Relaxed point defects in K2CuAsSe4 (Fddd)

Each is one defect in a periodic cell, named by the atoms that it adds and removes. Nearby atoms may have rearranged, and its site needn't be the most stable one. Unless it was free, the lattice is the bulk crystal's, which may come from another functional.

One Cu vacancy (As8Cu7K16Se32, net moment 0.8 μB), relaxed in r2SCAN:
63
Lattice="-12.256 0 0 0 -6.7017 -11.1022 0 0 22.2044" pbc="T T T"
Se -0.996 -6.454 -9.692
Se -7.02 -6.242 -9.678
As -8.545 -5.026 -8.327
Cu -5.362 -5.026 -8.327
As -2.179 -5.026 -8.327
Se -9.728 -6.454 -6.961
Se -3.704 -6.242 -6.976
K -8.44 -5.064 -4.207
K -2.284 -4.989 -4.207
Se -11.386 -3.006 -4.089
Se -5.272 -2.996 -4.089
As -9.981 -1.675 -2.776
Cu -6.921 -1.675 -2.776
As -3.854 -1.675 -2.776
Cu -0.781 -1.675 -2.776
Se -8.569 -2.962 -1.42
Se -2.436 -2.965 -1.43
K -11.49 -5.026 -1.315
K -5.362 -5.026 -1.324
K -10.043 -1.58 1.35
K -3.863 -1.606 1.352
Se -10.074 -6.341 1.457
Se -3.946 -6.343 1.452
Se -6.778 -3.71 1.452
Se -0.65 -3.712 1.457
As -11.49 -5.026 2.776
Cu -8.422 -5.026 2.776
As -5.362 -5.026 2.776
Cu -2.302 -5.026 2.776
Se -6.778 -6.343 4.099
Se -0.65 -6.341 4.094
Se -10.074 -3.712 4.094
Se -3.946 -3.71 4.099
K -6.861 -1.606 4.199
K -0.681 -1.58 4.201
K -11.49 -5.026 6.867
K -5.362 -5.026 6.875
Se -8.288 -2.965 6.981
Se -2.155 -2.962 6.971
Se -5.452 -0.355 7.014
Se -11.594 -0.345 7.013
Cu -9.943 -1.675 8.327
As -6.87 -1.675 8.327
Cu -3.803 -1.675 8.327
As -0.743 -1.675 8.327
Se -11.594 -3.006 9.64
Se -5.452 -2.996 9.64
Se -8.288 -0.386 9.673
Se -2.155 -0.389 9.683
K -2.284 -5.064 9.758
K -8.44 -4.989 9.758
Se -3.704 -3.81 12.527
Se -9.728 -3.599 12.512
K -0.681 -1.77 12.453
K -6.861 -1.745 12.454
Se -7.02 -3.81 15.229
Se -0.996 -3.599 15.244
K -10.043 -1.77 15.303
K -3.863 -1.745 15.302
Se -8.569 -0.389 18.073
Se -2.436 -0.386 18.083
Se -5.272 -0.355 20.742
Se -11.386 -0.345 20.742
